Relaxed structures from a DFT study of the aqueous equilibrium CH2O2 ⇌ CHO2⁻ + H⁺; ligand, in any protonation state: formate

They can include metastable forms and fragments. Learned potentials proposed many of the starting structures.

A dissolved species (1 C, 2 H and 2 O atoms, singlet), relaxed in B3LYP-D4 in a continuum of water:
5
pbc="F F F"
O 0.139 0.418 -0.855
C 0.109 -0.323 0.245
O -0.572 -0.089 1.221
H 0.792 -1.189 0.157
H -0.468 1.182 -0.769

A dissolved species (1 C, 2 H and 2 O atoms, singlet), relaxed in B3LYP-D4 in a continuum of water:
5
pbc="F F F"
O 0.312 0.564 -1.442
C -0.053 0.032 -0.417
O 0.509 0.32 0.754
H -0.865 -0.72 -0.368
H 0.097 -0.196 1.472

A dissolved species with 12 outer waters (1 C, 26 H and 14 O atoms, singlet), relaxed in B3LYP-D4 in a continuum of water:
41
pbc="F F F"
O 3.216 1.394 -1.814
C 4.178 1.131 -0.964
O 4.174 1.412 0.227
H 5.03 0.611 -1.443
H 2.403 1.899 -1.402
O 2.137 -0.798 -3.297
H 2.59 -0.017 -2.922
H 1.927 -0.552 -4.211
O 0.355 -0.667 1.053
H -0.141 -1.381 1.531
H 0.276 -0.864 0.089
O -3.169 -0.477 2.806
H -4.02 -0.678 2.387
H -2.744 0.193 2.217
O -1.701 1.195 1.168
H -1.331 1.977 1.642
H -0.952 0.549 1.157
O -0.078 -0.945 -1.664
H -0.53 -0.075 -1.741
H 0.697 -0.902 -2.275
O -1.214 -2.451 2.4
H -1.566 -3.088 1.733
H -1.957 -1.828 2.574
O 1.223 2.662 -0.857
H 1.258 2.406 0.092
H 0.354 2.322 -1.178
O -0.331 3.276 2.396
H 0.515 2.799 2.242
H -0.425 3.319 3.36
O 1.762 1.611 1.68
H 2.656 1.548 1.284
H 1.333 0.738 1.517
O -2.199 -4.192 0.487
H -2 -3.825 -0.412
H -1.771 -5.061 0.506
O -1.659 -3.132 -1.974
H -2.462 -2.857 -2.442
H -1.107 -2.311 -1.898
O -1.231 1.566 -1.489
H -1.934 1.981 -2.011
H -1.564 1.512 -0.556

A dissolved species with 12 outer waters (1 C, 26 H and 14 O atoms, singlet), relaxed in B3LYP-D4 in a continuum of water:
41
pbc="F F F"
O -1.781 -1.195 0.67
C -0.576 -1.666 0.511
O 0.302 -1.155 -0.18
H -0.407 -2.597 1.08
H -1.988 -0.321 0.161
O 1.298 1.498 -0.178
H 0.552 2.142 -0.164
H 0.869 0.618 -0.18
O 1.874 1.678 -2.845
H 2.806 1.823 -3.067
H 1.822 1.655 -1.856
O 3.33 1.076 1.609
H 3.087 1.36 2.503
H 2.577 1.358 1.035
O -1.993 0.71 -3.36
H -1.183 0.147 -3.323
H -2.293 0.74 -2.427
O 1.61 -2.575 3.497
H 2.032 -2.224 2.672
H 1.402 -1.788 4.023
O -2.503 0.929 -0.569
H -1.972 1.764 -0.459
H -3.408 1.147 -0.298
O 2.779 -1.631 1.192
H 3.037 -0.698 1.384
H 2.012 -1.542 0.591
O 0.397 -0.69 -3.073
H 0.343 -0.919 -2.127
H 0.999 0.087 -3.092
O -0.664 -4.205 3.235
H -1.45 -3.627 3.137
H 0.103 -3.593 3.295
O -0.905 3.098 -0.538
H -1.147 3.955 -0.156
H -0.791 3.239 -1.519
O -0.531 3.086 -3.213
H 0.378 2.714 -3.209
H -1.102 2.295 -3.367
O -3.004 -2.626 2.863
H -2.732 -2.035 2.135
H -3.181 -2.033 3.609

A dissolved species with 12 outer waters (1 C, 26 H and 14 O atoms, singlet), relaxed in B3LYP-D4 in a continuum of water:
41
pbc="F F F"
O -0.227 -2.474 1.227
C -0.244 -3.494 2.047
O -0.75 -3.508 3.161
H 0.265 -4.381 1.624
H -0.721 -1.636 1.582
O -1.462 -0.354 1.957
H -2.253 -0.29 1.365
H -1.788 -0.536 2.872
O 2.202 2.62 1.577
H 2.863 1.98 1.206
H 2.464 3.486 1.229
O 3.96 0.805 0.556
H 3.543 0.276 -0.178
H 4.233 0.152 1.217
O -2.519 2.395 -0.775
H -2.216 2.292 -1.706
H -1.688 2.333 -0.254
O -3.319 -0.083 -0.022
H -3.139 0.846 -0.334
H -4.281 -0.167 0.053
O 0.229 0.294 -1.703
H -0.375 -0.482 -1.603
H 0.11 0.807 -0.865
O -1.556 -1.787 -1.337
H -1.133 -2.265 -0.602
H -2.261 -1.252 -0.905
O -0.193 1.726 0.613
H 0.65 2.084 0.986
H -0.527 1.059 1.251
O -1.345 1.919 -3.276
H -0.729 1.299 -2.812
H -1.866 1.356 -3.869
O 2.828 -0.585 -1.472
H 1.895 -0.28 -1.588
H 3.29 -0.338 -2.304
O -1.993 -1.35 4.434
H -2.91 -1.586 4.642
H -1.598 -2.167 4.053
O 4.239 0.099 -3.799
H 3.653 0.224 -4.563
H 4.669 0.962 -3.683

A dissolved species (1 C, 1 H and 2 O atoms, charge -1, singlet), relaxed in B3LYP-D4 in a continuum of water:
4
pbc="F F F"
O 0.611 -1.093 -0.127
C 0 0 -0.001
O -0.176 0.649 1.064
H -0.435 0.443 -0.936

A dissolved species with 12 outer waters (1 C, 25 H and 14 O atoms, charge -1, singlet), relaxed in B3LYP-D4 in a continuum of water:
40
pbc="F F F"
O 2.189 -1.26 -0.871
C 1.553 -0.309 -1.386
O 0.425 0.117 -1.006
H 2.021 0.21 -2.253
O 1.045 -1.335 3.387
H 1.198 -1.943 2.61
H 1.189 -1.87 4.182
O -1.711 -1.022 0.289
H -1.626 -0.657 1.207
H -0.892 -0.704 -0.163
O -1.223 0.143 2.734
H -0.486 -0.418 3.068
H -0.759 0.877 2.268
O -0.944 3.941 -0.268
H -1.131 3.278 -0.981
H -1.815 4.201 0.068
O 2.362 1.101 2.875
H 1.968 0.233 3.11
H 1.688 1.507 2.291
O -1.168 -3.688 0.515
H -1.458 -2.743 0.44
H -1.669 -4.047 1.262
O 0.262 1.905 1.178
H 0.358 1.284 0.426
H -0.154 2.706 0.78
O -3.471 0.572 -1.085
H -2.911 -0.062 -0.57
H -3.954 0.023 -1.722
O 4.639 -1.804 -1.958
H 4.641 -2.752 -2.153
H 3.744 -1.629 -1.574
O -1.29 1.932 -2.106
H -2.128 1.487 -1.828
H -0.585 1.308 -1.801
O 1.411 -2.869 1.214
H 0.525 -3.23 0.98
H 1.645 -2.265 0.467
O -1.165 2.316 -4.828
H -1.212 2.191 -3.848
H -1.111 3.275 -4.951

A dissolved species with 12 outer waters (1 C, 25 H and 14 O atoms, charge -1, singlet), relaxed in B3LYP-D4 in a continuum of water:
40
pbc="F F F"
O -1.283 1.109 -1.406
C -0.714 2.184 -1.073
O -0.728 2.704 0.073
H -0.147 2.722 -1.867
O 2.417 1.141 -0.465
H 3.281 1.332 -0.07
H 1.931 0.616 0.222
O -0.954 -3.247 -0.702
H -1.077 -3.132 -1.675
H 0.013 -3.175 -0.549
O 1.741 -2.709 -0.12
H 2.363 -3.341 0.271
H 1.631 -1.987 0.543
O -1.391 -2.746 -3.381
H -0.926 -3.328 -4
H -0.92 -1.87 -3.446
O 2.337 -0.966 -2.263
H 2.182 -1.681 -1.608
H 2.462 -0.169 -1.695
O -1.501 -0.829 0.464
H -1.506 -0.129 -0.239
H -1.396 -1.699 0.003
O 1.077 -0.463 1.306
H 1.06 -0.037 2.197
H 0.124 -0.556 1.048
O -0.106 -0.364 -3.41
H -0.55 0.2 -2.732
H 0.775 -0.58 -3.016
O 0.817 0.98 3.632
H -0.035 1.393 3.327
H 0.584 0.476 4.426
O 1.126 4.618 0.642
H 0.427 3.954 0.412
H 0.639 5.435 0.822
O -1.475 2.055 2.633
H -2.122 1.313 2.629
H -1.267 2.216 1.681
O -3.193 -0.155 2.459
H -2.626 -0.513 1.727
H -3.072 -0.772 3.196

A dissolved species with 12 outer waters (1 C, 25 H and 14 O atoms, charge -1, singlet), relaxed in B3LYP-D4 in a continuum of water:
40
pbc="F F F"
O -1.644 -0.516 -0.187
C -2.285 0.457 0.283
O -2.065 1.021 1.394
H -3.114 0.871 -0.334
O 1.534 -3.363 -1.004
H 1.16 -2.834 -0.252
H 2.358 -3.742 -0.662
O 0.49 2.293 1.198
H -0.373 1.856 1.342
H 1.158 1.575 1.325
O 2.354 0.248 1.309
H 2.742 0.401 0.421
H 1.723 -0.502 1.18
O -1.037 0.039 3.73
H -1.388 0.356 2.862
H -1.734 0.241 4.373
O 0.907 2.352 -1.558
H 0.677 2.378 -0.598
H 0.355 1.63 -1.936
O 3.134 0.809 -1.338
H 2.401 1.469 -1.468
H 3.953 1.262 -1.591
O -0.436 0.124 -2.612
H -0.901 -0.19 -1.805
H 0.381 -0.435 -2.683
O -0.276 -2.551 3.433
H -1.056 -3.125 3.426
H -0.624 -1.642 3.619
O 1.919 -1.264 -2.767
H 1.841 -2.033 -2.153
H 2.462 -0.601 -2.285
O -3.487 3.276 1.992
H -2.82 3.97 2.092
H -2.969 2.464 1.763
O -2.054 -0.08 -4.821
H -1.471 -0.041 -4.023
H -2.261 -1.021 -4.926
O 0.506 -1.751 0.912
H -0.293 -1.277 0.564
H 0.232 -2.126 1.784
